Crystal record: Pd5AuP (P4/mmm)

This crystal was built from Pd5AuAs (P4/mmm; itself a constructed crystal) by replacing As by Sb, then replacing Sb by P.

r2SCAN: meta-GGA DFT (VASP), gave the structure
PBEsol: plane-wave DFT (VASP), relaxed for itself
PET-MAD-S 1.6: machine-learned potential, relaxed for itself

Computing times, on virtual CPUs of a shared Intel Xeon server
Method | k-points | One run
r2SCAN (VASP) | 9×9×5 | not given
PBEsol (VASP) | 9×9×5 | not given
MS-PBEl (VASP) | 9×9×5 | not given
SCAN (VASP) | 9×9×5 | not given
PET-MAD-S 1.6 | n/a | under 1 s on 1 CPU
PBEsol+DMFT (w2dynamics) | 10×10×6 | 19 min on 8 CPUs
One run is the wall time to compute the 7-atom cell from scratch, at fixed geometry with those k-points, plus any analysis of its bands, orbitals and charges, which differs between methods. DMFT's k-points and times are for primitive cells, which can have fewer atoms, and one run covers its bands and all the iterations of its loop.

The formation energy's elemental references include orthorhombic P. The density of states is a broadened average over interpolated bands, and can be 20% or more from the value at the Fermi level itself.

data_Pd5AuP
_symmetry_space_group_name_H-M 'P4/mmm'
_symmetry_Int_Tables_number 123
_cell_length_a 3.936
_cell_length_b 3.936
_cell_length_c 6.946
_cell_angle_alpha 90
_cell_angle_beta 90
_cell_angle_gamma 90
loop_
_atom_site_label
_atom_site_fract_x
_atom_site_fract_y
_atom_site_fract_z
P1 0 0 0.5
Pd1 0 0 0
Pd2 0 0.5 0.3003
Au1 0.5 0.5 0

At 0 K, PBEsol finds no imaginary vibration at the zone centre.

Property | r2SCAN | PBEsol | PET-MAD-S 1.6
Formation energy (eV/atom) | −0.343 | −0.345 | −0.346
Volume per atom (Å³) | 15.37 | 14.95 | 15.36
Bulk modulus (GPa) | 177 | 194 | 161
Density of states at E_F (states/eV per atom) | 0.46 | 0.49 | n/a
Shear modulus (GPa) | 49 | 57 | 49
Debye temperature from elasticity (K) | 276 | 296 | 277
Highest phonon at Γ (cm⁻¹) | n/a | 338 | 306

It has no band gap in r2SCAN, and the states at the Fermi level are mainly Pd d. Dynamical mean-field theory (PBEsol+DMFT in w2dynamics; U = 5.1 eV and J = 0.7 eV on Pd d; a static U of 2 eV on P p) describes the paramagnet at 600 K. Such results depend on U and J, and some true Mott insulators stay metals. The paramagnet is a Fermi liquid. It has a mass enhancement of 1.0 and no large unscreened d moment.